Relaxed structures from a DFT study of these cases:
- (benzene)(1,3-cyclohexadiene)ruthenium adsorbed on AlN(0001), with NH2 on three in four of the top Al atoms and NH3 on the rest
- the reaction N-H* + Ru(C6H6)(chd) → N-Ru(C6H6)(chd·H)* (Ru(C6H6)(chd) = (benzene)(1,3-cyclohexadiene)ruthenium) on AlN(0001), with NH2 on three in four of the top Al atoms and NH3 on the rest
- the reaction Ru(C6H6)(chd) → Ru(C6H6)* + chd (Ru(C6H6)(chd) = (benzene)(1,3-cyclohexadiene)ruthenium) on AlN(0001), with NH2 on three in four of the top Al atoms and NH3 on the rest
- the reaction N-H* + Ru(C6H6)(chd) → N-Ru(chd)(C6H6·H)* (Ru(C6H6)(chd) = (benzene)(1,3-cyclohexadiene)ruthenium) on AlN(0001), with NH2 on three in four of the top Al atoms and NH3 on the rest

They can include metastable forms and reference structures, such as a clean host or a free molecule. Learned potentials proposed many of the starting structures, and made any amorphous part.

A slab (Al48C12H50N60Ru), relaxed in r2SCAN+rVV10 with the first 57 atoms held:
171
Lattice="10.7517 0 0 -5.3759 9.3113 0 0 0 32.5" pbc="T T F"
H 1.787 0.009 6
H -0.886 1.552 6
H 1.786 3.095 6
H 7.163 3.113 6
H 4.49 4.656 6
H 1.787 6.216 6
H 7.163 6.199 6
H -0.885 7.759 6
H 1.787 9.303 6
N 7.169 0.002 7.022
N 4.48 1.552 7.023
N 9.854 1.552 7.022
N 1.793 3.106 7.022
N 7.169 3.103 7.022
N -0.896 4.656 7.023
N 4.478 4.656 7.022
N -3.583 6.209 7.023
N 1.793 6.206 7.022
N -0.897 7.76 7.023
N 4.48 7.759 7.023
N -3.583 9.31 7.023
Al 3.621 0.063 7.587
Al 0.896 1.552 7.617
Al 6.199 1.552 7.587
Al 3.62 3.04 7.587
Al -1.755 3.167 7.587
Al 0.823 4.656 7.587
Al 6.272 4.656 7.617
Al -1.755 6.144 7.587
Al 3.62 6.271 7.587
Al 0.896 7.76 7.617
Al 6.199 7.759 7.587
Al 3.621 9.248 7.587
N 3.584 0 9.482
N 8.96 0 9.482
N 0.896 1.552 9.482
N 6.272 1.552 9.482
N -1.792 3.104 9.482
N 3.584 3.104 9.482
N 0.896 4.656 9.482
N 6.272 4.656 9.482
N -1.792 6.208 9.482
N 3.584 6.208 9.482
N -4.48 7.759 9.482
N 0.896 7.759 9.482
Al 1.792 0 10.07
Al 7.168 0 10.07
Al -0.896 1.552 10.07
Al 4.48 1.552 10.07
Al 1.792 3.104 10.07
Al 7.168 3.104 10.07
Al -0.896 4.656 10.07
Al 4.48 4.656 10.07
Al -3.584 6.208 10.07
Al 1.792 6.208 10.07
Al -0.896 7.759 10.07
Al 4.48 7.759 10.07
N 1.791 0.005 11.947
N -0.89 1.552 11.947
N 7.164 3.109 11.947
N 7.164 6.204 11.948
N -0.891 7.758 11.948
N 1.788 9.306 11.948
N 4.479 1.552 11.957
N 1.79 3.102 11.954
N -0.894 4.657 11.957
N 4.482 4.655 11.953
N 1.792 6.211 11.954
N 4.48 7.758 11.956
Al 8.957 0.004 12.556
Al 0.898 1.552 12.582
Al 6.277 1.552 12.557
Al 3.581 3.107 12.569
Al 8.957 3.099 12.555
Al 0.902 4.658 12.57
Al 6.27 4.656 12.582
Al -1.797 6.212 12.559
Al 3.584 6.202 12.571
Al -4.474 7.762 12.559
Al 0.896 7.758 12.584
Al -1.793 9.304 12.56
N 8.956 0.006 14.432
N 6.278 1.551 14.433
N 8.955 3.099 14.431
N -1.802 6.211 14.439
N -4.473 7.767 14.436
N -1.79 9.3 14.44
N 0.898 1.553 14.461
N 3.58 3.1 14.456
N 0.898 4.663 14.459
N 6.268 4.657 14.462
N 3.592 6.204 14.459
N 0.895 7.756 14.465
Al 4.486 1.543 14.978
Al -0.906 4.653 14.973
Al 4.484 7.771 14.978
Al 1.797 0.007 15.074
Al 7.168 0.003 15.073
Al 9.852 1.551 15.069
Al 1.784 3.105 15.086
Al 7.169 3.103 15.069
Al 4.483 4.645 15.093
Al 1.801 6.216 15.091
Al 7.156 6.211 15.068
Al -0.894 7.749 15.075
N 7.104 0.008 16.933
N 1.876 0.071 16.937
N -0.863 1.503 16.929
N 4.518 1.458 16.916
N 1.666 3.132 16.926
N 7.191 3.16 16.933
N 4.504 4.507 16.94
N -1.008 4.663 16.909
N 7.046 6.247 16.928
N 1.892 6.319 16.935
N -0.884 7.649 16.942
N 4.536 7.843 16.915
H 5.365 0.925 17.195
H 3.654 0.982 17.228
H -0.057 2.069 17.203
H 6.294 3.561 17.216
H -1.898 4.201 17.179
H -0.987 5.646 17.227
H 5.379 7.331 17.229
H 1.817 8.348 17.235
H 4.579 8.841 17.197
H 1.09 0.574 17.334
H 4.572 2.402 17.302
H -0.23 4.137 17.309
H 6.992 5.316 17.325
H 3.687 7.421 17.296
H -0.06 8.091 17.337
H 7.887 0.467 17.386
H 9.11 1.953 17.396
H 7.196 2.25 17.38
H 1.747 4.006 17.423
H 3.658 4.17 17.379
H 2.563 5.744 17.423
H -2.89 6.652 17.375
H -1.649 8.167 17.362
H -3.56 8.471 17.377
H 2.014 2.391 17.518
H 4.925 5.209 17.533
H 1.057 6.394 17.5
H 0.855 4.95 19.074
H 7.76 4.287 19.236
H 0.184 2.526 19.401
H -1.776 6.469 19.401
C 0.995 4.505 20.056
C 0.553 3.149 20.21
C 8.043 4.685 20.205
H 3.135 4.633 20.312
C -2.028 5.918 20.301
H 2.256 6.09 20.741
C 2.219 4.999 20.8
H 7.361 2.939 21.301
Ru -0.757 4.418 21.301
C 7.832 3.913 21.373
C 0.501 2.721 21.567
C -1.629 6.438 21.567
H -1.111 7.385 21.631
H 0.088 1.758 21.846
C 2.16 4.537 22.263
C 0.9 3.728 22.506
H 3.045 3.937 22.518
C -2.537 4.423 22.64
C -1.895 5.684 22.73
H 2.168 5.397 22.937
H 8.065 3.83 23.532
H 0.693 3.513 23.553
H -1.553 6.043 23.693

A slab (Al48C12H50N60Ru), relaxed in r2SCAN+rVV10 with the first 57 atoms held:
171
Lattice="10.7517 0 0 -5.3759 9.3113 0 0 0 32.5" pbc="T T F"
H 1.787 0.009 6
H -0.886 1.552 6
H 1.786 3.095 6
H 7.163 3.113 6
H 4.49 4.656 6
H 1.787 6.216 6
H 7.163 6.199 6
H -0.885 7.759 6
H 1.787 9.303 6
N 7.169 0.002 7.022
N 4.48 1.552 7.023
N 9.854 1.552 7.022
N 1.793 3.106 7.022
N 7.169 3.103 7.022
N -0.896 4.656 7.023
N 4.478 4.656 7.022
N -3.583 6.209 7.023
N 1.793 6.206 7.022
N -0.897 7.76 7.023
N 4.48 7.759 7.023
N -3.583 9.31 7.023
Al 3.621 0.063 7.587
Al 0.896 1.552 7.617
Al 6.199 1.552 7.587
Al 3.62 3.04 7.587
Al -1.755 3.167 7.587
Al 0.823 4.656 7.587
Al 6.272 4.656 7.617
Al -1.755 6.144 7.587
Al 3.62 6.271 7.587
Al 0.896 7.76 7.617
Al 6.199 7.759 7.587
Al 3.621 9.248 7.587
N 3.584 0 9.482
N 8.96 0 9.482
N 0.896 1.552 9.482
N 6.272 1.552 9.482
N -1.792 3.104 9.482
N 3.584 3.104 9.482
N 0.896 4.656 9.482
N 6.272 4.656 9.482
N -1.792 6.208 9.482
N 3.584 6.208 9.482
N -4.48 7.759 9.482
N 0.896 7.759 9.482
Al 1.792 0 10.07
Al 7.168 0 10.07
Al -0.896 1.552 10.07
Al 4.48 1.552 10.07
Al 1.792 3.104 10.07
Al 7.168 3.104 10.07
Al -0.896 4.656 10.07
Al 4.48 4.656 10.07
Al -3.584 6.208 10.07
Al 1.792 6.208 10.07
Al -0.896 7.759 10.07
Al 4.48 7.759 10.07
N 1.79 0.007 11.945
N 7.163 6.203 11.946
N -0.889 7.756 11.945
N -0.893 1.549 11.952
N 4.481 1.554 11.958
N 1.786 3.103 11.951
N 7.169 3.109 11.952
N -0.894 4.654 11.958
N 4.484 4.652 11.951
N 1.794 6.212 11.951
N 4.478 7.759 11.957
N 1.788 9.309 11.951
Al 8.954 0.003 12.566
Al 0.895 1.554 12.582
Al 6.279 1.556 12.566
Al 3.575 3.108 12.566
Al 8.96 3.097 12.568
Al 0.903 4.661 12.567
Al 6.271 4.654 12.583
Al -1.798 6.211 12.554
Al 3.585 6.199 12.566
Al -4.473 7.762 12.552
Al 0.898 7.759 12.582
Al -1.792 9.303 12.552
N 6.277 1.564 14.45
N -1.804 6.211 14.429
N -4.47 7.766 14.427
N -1.789 9.297 14.426
N 0.896 1.553 14.461
N -1.783 3.095 14.453
N 3.564 3.101 14.45
N 0.902 4.674 14.453
N 6.27 4.655 14.462
N 3.597 6.194 14.451
N 0.898 7.759 14.461
N 3.574 9.307 14.45
Al 4.474 1.545 14.963
Al -0.9 4.664 14.97
Al 4.49 7.757 14.969
Al 1.801 0.003 15.06
Al 7.156 0.006 15.088
Al 9.859 1.537 15.089
Al 1.769 3.109 15.086
Al 7.177 3.113 15.091
Al 4.484 4.632 15.085
Al 1.81 6.225 15.085
Al 7.159 6.213 15.064
Al -0.896 7.749 15.065
N 7.017 0.046 16.93
N 1.872 0.091 16.92
N 9.887 1.377 16.934
N 4.417 1.461 16.883
N 1.579 3.158 16.931
N 7.297 3.217 16.937
N 4.534 4.457 16.924
N -0.938 4.742 16.903
N 7.047 6.229 16.928
N 1.955 6.357 16.929
N -0.854 7.636 16.929
N 4.583 7.749 16.901
H 1.025 0.559 17.239
H 5.192 0.872 17.208
H 3.514 1.021 17.162
H -1.834 4.344 17.213
H 7.073 5.259 17.24
H -0.874 5.745 17.18
H 5.419 7.19 17.175
H -0.022 8.137 17.241
H 4.691 8.724 17.21
H 4.514 2.396 17.282
H -0.157 4.186 17.266
H 3.714 7.354 17.268
H 7.14 0.901 17.45
H 9.043 1.095 17.409
H 7.949 2.613 17.415
H 1.814 4.025 17.395
H 3.71 4.159 17.426
H 2.609 5.734 17.381
H -2.908 6.653 17.39
H -1.613 8.122 17.395
H -3.53 8.504 17.39
H -0.365 2.075 17.47
H 1.908 2.388 17.5
H 6.437 3.291 17.465
H 5.067 5.088 17.506
H 1.132 6.456 17.509
H 1.972 8.562 17.462
C 3.81 0.349 19.993
C 5.229 0.357 20.001
H 1.992 1.525 20.041
C 3.074 1.555 20.021
C 5.902 1.608 20.045
H -2.094 8.714 20
H 0.41 8.742 19.98
H 6.984 1.631 20.103
C 3.76 2.794 20.114
C 5.18 2.823 20.071
H 5.709 3.766 20.134
H 3.201 3.72 20.184
Ru 4.499 1.499 21.748
H -2.627 9.067 23.111
H 6.8 2.182 23.24
C 3.657 0.31 23.339
C 5.873 1.637 23.409
H -0.508 7.872 23.547
C 3.489 1.706 23.613
C 4.71 2.437 23.65
H 1.464 9.054 23.626
H 2.526 2.199 23.673
H 4.725 3.518 23.741
C 6.037 0.303 24.111
C -0.652 8.824 24.064
H 6.36 0.467 25.148
H -0.997 8.575 25.076

A slab (Al48C12H50N60Ru), relaxed in r2SCAN+rVV10 with the first 57 atoms held:
171
Lattice="10.7517 0 0 -5.3759 9.3113 0 0 0 32.5" pbc="T T F"
H 1.787 0.009 6
H -0.886 1.552 6
H 1.786 3.095 6
H 7.163 3.113 6
H 4.49 4.656 6
H 1.787 6.216 6
H 7.163 6.199 6
H -0.885 7.759 6
H 1.787 9.303 6
N 7.169 0.002 7.022
N 4.48 1.552 7.023
N 9.854 1.552 7.022
N 1.793 3.106 7.022
N 7.169 3.103 7.022
N -0.896 4.656 7.023
N 4.478 4.656 7.022
N -3.583 6.209 7.023
N 1.793 6.206 7.022
N -0.897 7.76 7.023
N 4.48 7.759 7.023
N -3.583 9.31 7.023
Al 3.621 0.063 7.587
Al 0.896 1.552 7.617
Al 6.199 1.552 7.587
Al 3.62 3.04 7.587
Al -1.755 3.167 7.587
Al 0.823 4.656 7.587
Al 6.272 4.656 7.617
Al -1.755 6.144 7.587
Al 3.62 6.271 7.587
Al 0.896 7.76 7.617
Al 6.199 7.759 7.587
Al 3.621 9.248 7.587
N 3.584 0 9.482
N 8.96 0 9.482
N 0.896 1.552 9.482
N 6.272 1.552 9.482
N -1.792 3.104 9.482
N 3.584 3.104 9.482
N 0.896 4.656 9.482
N 6.272 4.656 9.482
N -1.792 6.208 9.482
N 3.584 6.208 9.482
N -4.48 7.759 9.482
N 0.896 7.759 9.482
Al 1.792 0 10.07
Al 7.168 0 10.07
Al -0.896 1.552 10.07
Al 4.48 1.552 10.07
Al 1.792 3.104 10.07
Al 7.168 3.104 10.07
Al -0.896 4.656 10.07
Al 4.48 4.656 10.07
Al -3.584 6.208 10.07
Al 1.792 6.208 10.07
Al -0.896 7.759 10.07
Al 4.48 7.759 10.07
N 1.79 0.006 11.948
N -0.89 1.552 11.947
N 7.165 3.11 11.947
N 7.164 6.203 11.948
N -0.891 7.757 11.948
N 1.789 9.306 11.948
N 4.478 1.554 11.956
N 1.789 3.103 11.954
N -0.894 4.657 11.957
N 4.482 4.655 11.954
N 1.792 6.21 11.954
N 4.48 7.757 11.956
Al 8.958 0.005 12.555
Al 0.897 1.554 12.583
Al 6.277 1.553 12.555
Al 3.579 3.108 12.571
Al 8.957 3.099 12.557
Al 0.901 4.658 12.572
Al 6.27 4.657 12.584
Al -1.798 6.211 12.559
Al 3.583 6.203 12.572
Al -4.474 7.761 12.558
Al 0.896 7.757 12.582
Al -1.793 9.305 12.557
N 8.959 0.007 14.431
N 6.278 1.552 14.43
N 8.955 3.098 14.433
N -1.803 6.21 14.437
N -4.472 7.765 14.436
N -1.79 9.3 14.434
N 0.899 1.555 14.463
N 3.577 3.101 14.459
N 0.895 4.664 14.461
N 6.268 4.657 14.464
N 3.589 6.205 14.462
N 0.896 7.756 14.462
Al 4.486 1.543 14.973
Al -0.909 4.654 14.977
Al 4.485 7.771 14.978
Al 1.798 0.006 15.067
Al 7.169 0.004 15.063
Al -0.897 1.552 15.072
Al 1.781 3.107 15.094
Al 7.169 3.102 15.072
Al 4.483 4.646 15.094
Al 1.798 6.216 15.094
Al 7.158 6.21 15.074
Al -0.895 7.75 15.068
N 1.88 0.074 16.924
N 4.525 1.462 16.909
N 9.884 1.499 16.933
N 1.652 3.156 16.938
N 7.2 3.153 16.933
N 4.512 4.517 16.939
N -1.002 4.663 16.915
N 7.061 6.247 16.936
N 1.898 6.312 16.942
N -0.877 7.652 16.932
N 4.548 7.847 16.916
N 1.745 9.31 16.923
H 5.367 0.927 17.188
H 3.662 0.991 17.232
H -0.065 2.052 17.238
H 6.318 3.568 17.236
H -1.888 4.196 17.192
H -0.983 5.647 17.231
H 5.393 7.336 17.226
H 1.84 8.332 17.207
H 4.59 8.847 17.194
H 1.098 0.58 17.326
H 4.588 2.407 17.292
H -0.212 4.139 17.297
H 7.029 5.315 17.337
H 3.704 7.426 17.308
H -0.035 8.071 17.312
H 7.915 0.45 17.363
H 9.1 1.955 17.386
H 7.203 2.247 17.387
H 1.774 4.047 17.397
H 3.682 4.178 17.406
H 2.612 5.762 17.399
H -2.874 6.663 17.371
H -1.624 8.186 17.365
H -3.546 8.479 17.378
H 2.019 2.429 17.536
H 4.967 5.201 17.527
H 1.081 6.348 17.536
H 0.738 9.137 19.137
H 2.344 1.2 19.227
H 3.882 2.921 19.377
H -0.998 7.412 19.658
C 2.267 1.708 20.193
H 1.252 2.131 20.239
C 0.57 8.813 20.156
C 3.329 2.807 20.314
H 2.863 3.784 20.514
C -0.394 7.828 20.456
H 7.405 0.872 21.002
C 6.696 0.083 21.221
H -3.551 9.1 21.177
C 2.458 0.669 21.277
C 4.31 2.467 21.42
H 5.212 3.076 21.434
Ru 4.548 0.33 21.676
C -0.626 7.435 21.799
H -1.408 6.72 22.025
C 2.786 1.061 22.616
C 1.133 8.972 22.554
C 3.814 2.044 22.695
C 0.125 8.022 22.851
H 7.081 0.117 23.353
H 2.387 0.58 23.503
H 4.235 2.355 23.645
H -0.064 7.731 23.877

A slab (Al48C12H50N60Ru), relaxed in r2SCAN+rVV10 with the first 57 atoms held:
171
Lattice="10.7517 0 0 -5.3759 9.3113 0 0 0 32.5" pbc="T T F"
H 1.787 0.009 6
H -0.886 1.552 6
H 1.786 3.095 6
H 7.163 3.113 6
H 4.49 4.656 6
H 1.787 6.216 6
H 7.163 6.199 6
H -0.885 7.759 6
H 1.787 9.303 6
N 7.169 0.002 7.022
N 4.48 1.552 7.023
N 9.854 1.552 7.022
N 1.793 3.106 7.022
N 7.169 3.103 7.022
N -0.896 4.656 7.023
N 4.478 4.656 7.022
N -3.583 6.209 7.023
N 1.793 6.206 7.022
N -0.897 7.76 7.023
N 4.48 7.759 7.023
N -3.583 9.31 7.023
Al 3.621 0.063 7.587
Al 0.896 1.552 7.617
Al 6.199 1.552 7.587
Al 3.62 3.04 7.587
Al -1.755 3.167 7.587
Al 0.823 4.656 7.587
Al 6.272 4.656 7.617
Al -1.755 6.144 7.587
Al 3.62 6.271 7.587
Al 0.896 7.76 7.617
Al 6.199 7.759 7.587
Al 3.621 9.248 7.587
N 3.584 0 9.482
N 8.96 0 9.482
N 0.896 1.552 9.482
N 6.272 1.552 9.482
N -1.792 3.104 9.482
N 3.584 3.104 9.482
N 0.896 4.656 9.482
N 6.272 4.656 9.482
N -1.792 6.208 9.482
N 3.584 6.208 9.482
N -4.48 7.759 9.482
N 0.896 7.759 9.482
Al 1.792 0 10.07
Al 7.168 0 10.07
Al -0.896 1.552 10.07
Al 4.48 1.552 10.07
Al 1.792 3.104 10.07
Al 7.168 3.104 10.07
Al -0.896 4.656 10.07
Al 4.48 4.656 10.07
Al -3.584 6.208 10.07
Al 1.792 6.208 10.07
Al -0.896 7.759 10.07
Al 4.48 7.759 10.07
N 1.791 0.005 11.949
N -0.889 1.553 11.947
N 7.165 3.111 11.947
N 7.163 6.204 11.949
N -0.891 7.757 11.948
N 1.789 9.306 11.947
N 4.477 1.553 11.956
N 1.789 3.103 11.954
N -0.894 4.657 11.957
N 4.482 4.654 11.955
N 1.793 6.21 11.954
N 4.48 7.757 11.956
Al 8.959 0.005 12.553
Al 0.898 1.553 12.584
Al 6.277 1.554 12.552
Al 3.579 3.107 12.571
Al 8.957 3.099 12.556
Al 0.901 4.658 12.571
Al 6.27 4.657 12.584
Al -1.798 6.212 12.56
Al 3.584 6.202 12.572
Al -4.474 7.762 12.561
Al 0.895 7.756 12.581
Al -1.793 9.304 12.56
N 8.96 0.007 14.426
N 6.279 1.555 14.425
N 8.956 3.098 14.432
N -1.804 6.211 14.44
N -4.472 7.768 14.441
N -1.789 9.3 14.439
N 0.9 1.554 14.464
N 3.577 3.1 14.46
N 0.896 4.663 14.46
N 6.268 4.658 14.464
N 3.591 6.204 14.462
N 0.895 7.753 14.46
Al 4.489 1.542 14.974
Al -0.909 4.654 14.976
Al 4.483 7.773 14.978
Al 1.801 0.008 15.076
Al 7.169 0.004 15.055
Al 9.853 1.55 15.07
Al 1.78 3.106 15.091
Al 7.17 3.101 15.07
Al 4.484 4.645 15.092
Al 1.799 6.216 15.092
Al 7.156 6.211 15.076
Al -0.893 7.748 15.075
N 1.883 0.082 16.94
N -0.853 1.488 16.929
N 4.528 1.452 16.908
N 1.648 3.15 16.939
N 7.198 3.168 16.93
N 4.512 4.508 16.941
N -1.004 4.664 16.914
N 7.046 6.245 16.939
N 1.897 6.303 16.939
N -0.875 7.636 16.939
N 4.528 7.857 16.916
N 1.705 9.304 16.898
H 5.375 0.907 17.175
H 3.664 0.98 17.224
H -0.072 2.073 17.229
H 6.306 3.569 17.224
H -1.892 4.199 17.187
H -0.982 5.652 17.225
H 5.366 7.343 17.237
H 1.797 8.341 17.218
H 4.572 8.861 17.186
H 1.081 0.574 17.322
H 4.596 2.393 17.298
H -0.215 4.14 17.297
H 7.02 5.307 17.326
H 3.673 7.446 17.296
H -0.056 8.09 17.331
H 7.791 0.483 17.424
H 9.099 1.881 17.409
H 7.222 2.274 17.405
H 1.776 4.044 17.39
H 3.672 4.177 17.392
H 2.606 5.759 17.408
H -2.892 6.657 17.383
H -1.644 8.131 17.378
H -3.551 8.48 17.379
H 2.03 2.418 17.522
H 4.95 5.213 17.519
H 1.076 6.369 17.526
C 5.553 0.196 20.046
C 6.276 1.408 20.014
H 5.75 2.356 20.007
C 8.378 0.139 20.098
H 4.469 0.219 20.07
C 7.692 1.382 20.095
H 8.251 2.31 20.118
H 0.287 7.329 20.096
C 2.266 8.241 20.103
C 0.85 8.253 20.077
H 9.459 0.115 20.155
H 2.791 7.296 20.18
Ru 6.914 0.175 21.782
H 4.496 0.628 23.173
H 3.459 8.074 23.292
C 5.481 0.223 23.397
C 2.478 8.514 23.463
C 6.52 1.184 23.616
H 6.359 2.256 23.643
C 7.827 0.622 23.653
H 8.714 1.243 23.708
H -0.608 7.542 23.704
H 1.506 6.633 23.756
C 1.504 7.626 24.212
C 0.096 8.233 24.175
H 1.845 7.488 25.246
H -0.282 8.41 25.191

A slab (Al48C12H50N60Ru), relaxed in r2SCAN+rVV10 with the first 57 atoms held:
171
Lattice="10.7517 0 0 -5.3759 9.3113 0 0 0 32.5" pbc="T T F"
H 1.787 0.009 6
H -0.886 1.552 6
H 1.786 3.095 6
H 7.163 3.113 6
H 4.49 4.656 6
H 1.787 6.216 6
H 7.163 6.199 6
H -0.885 7.759 6
H 1.787 9.303 6
N 7.169 0.002 7.022
N 4.48 1.552 7.023
N 9.854 1.552 7.022
N 1.793 3.106 7.022
N 7.169 3.103 7.022
N -0.896 4.656 7.023
N 4.478 4.656 7.022
N -3.583 6.209 7.023
N 1.793 6.206 7.022
N -0.897 7.76 7.023
N 4.48 7.759 7.023
N -3.583 9.31 7.023
Al 3.621 0.063 7.587
Al 0.896 1.552 7.617
Al 6.199 1.552 7.587
Al 3.62 3.04 7.587
Al -1.755 3.167 7.587
Al 0.823 4.656 7.587
Al 6.272 4.656 7.617
Al -1.755 6.144 7.587
Al 3.62 6.271 7.587
Al 0.896 7.76 7.617
Al 6.199 7.759 7.587
Al 3.621 9.248 7.587
N 3.584 0 9.482
N 8.96 0 9.482
N 0.896 1.552 9.482
N 6.272 1.552 9.482
N -1.792 3.104 9.482
N 3.584 3.104 9.482
N 0.896 4.656 9.482
N 6.272 4.656 9.482
N -1.792 6.208 9.482
N 3.584 6.208 9.482
N -4.48 7.759 9.482
N 0.896 7.759 9.482
Al 1.792 0 10.07
Al 7.168 0 10.07
Al -0.896 1.552 10.07
Al 4.48 1.552 10.07
Al 1.792 3.104 10.07
Al 7.168 3.104 10.07
Al -0.896 4.656 10.07
Al 4.48 4.656 10.07
Al -3.584 6.208 10.07
Al 1.792 6.208 10.07
Al -0.896 7.759 10.07
Al 4.48 7.759 10.07
N 1.791 0.007 11.946
N 7.162 6.204 11.946
N -0.89 7.757 11.946
N -0.892 1.549 11.95
N 4.479 1.554 11.958
N 1.787 3.103 11.952
N 7.169 3.109 11.951
N -0.894 4.655 11.958
N 4.483 4.651 11.952
N 1.794 6.212 11.951
N 4.479 7.758 11.957
N 1.787 9.31 11.951
Al 8.955 0.003 12.564
Al 0.896 1.553 12.583
Al 6.277 1.557 12.563
Al 3.576 3.107 12.568
Al 8.961 3.097 12.566
Al 0.903 4.661 12.567
Al 6.271 4.655 12.583
Al -1.798 6.212 12.555
Al 3.585 6.199 12.568
Al -4.474 7.763 12.555
Al 0.897 7.758 12.581
Al -1.792 9.304 12.554
N 6.274 1.567 14.445
N -1.782 3.095 14.449
N -1.805 6.212 14.431
N -4.471 7.769 14.431
N -1.789 9.298 14.43
N 3.574 9.308 14.445
N 0.896 1.553 14.462
N 3.564 3.099 14.454
N 0.901 4.674 14.453
N 6.27 4.656 14.462
N 3.597 6.193 14.454
N 0.897 7.756 14.459
Al 4.476 1.544 14.97
Al -0.9 4.664 14.97
Al 4.487 7.76 14.971
Al 1.802 0.005 15.065
Al 7.155 0.007 15.077
Al 9.857 1.537 15.088
Al 1.767 3.11 15.085
Al 7.18 3.113 15.085
Al 4.486 4.632 15.086
Al 1.808 6.224 15.086
Al 7.158 6.214 15.066
Al -0.895 7.749 15.067
N 7.007 0.046 16.907
N 1.874 0.099 16.929
N 9.884 1.378 16.931
N 4.426 1.466 16.902
N 1.577 3.162 16.929
N 7.295 3.226 16.93
N 4.533 4.441 16.932
N -0.947 4.739 16.902
N 7.036 6.232 16.929
N 1.943 6.354 16.93
N -0.855 7.635 16.931
N 4.572 7.757 16.904
H 1.02 0.562 17.239
H 5.216 0.883 17.209
H 3.524 1.023 17.177
H -1.847 4.337 17.204
H 7.065 5.263 17.244
H -0.882 5.74 17.181
H 5.404 7.196 17.182
H -0.029 8.144 17.245
H 4.68 8.733 17.211
H 4.522 2.415 17.274
H -0.169 4.183 17.267
H 3.698 7.368 17.27
H 7.153 0.884 17.446
H 9.046 1.096 17.419
H 7.915 2.6 17.421
H 6.425 3.317 17.439
H 1.787 4.031 17.399
H 3.673 4.191 17.398
H 2.592 5.745 17.407
H -2.926 6.661 17.398
H -1.62 8.107 17.399
H -3.531 8.511 17.396
H 1.943 8.556 17.439
H -0.366 2.077 17.465
H 1.886 2.389 17.504
H 5.042 5.101 17.504
H 1.123 6.485 17.507
C 7.989 1.386 20.043
C 8.487 0.062 20.065
C 5.699 0.536 20.117
C 6.592 1.641 20.063
H 8.684 2.218 20.054
H 6.218 2.656 20.057
C 0.807 8.521 20.132
H 4.181 9.199 20.08
H 4.632 0.715 20.181
H 2.583 7.27 20.221
H 0.11 7.694 20.193
C 2.206 8.284 20.162
Ru 7.117 0.38 21.803
H 9.216 1.691 23.16
H 4.735 0.202 23.31
C 8.21 1.346 23.392
C 5.76 0.532 23.474
H 7.413 3.315 23.627
H 5.231 2.589 23.709
H 3.53 8.563 23.703
C 1.347 8.807 23.699
C 2.697 9.256 23.654
H 1.098 7.755 23.784
C 7.349 2.349 24.133
C 5.895 1.863 24.185
H 7.747 2.505 25.144
H 5.55 1.767 25.223
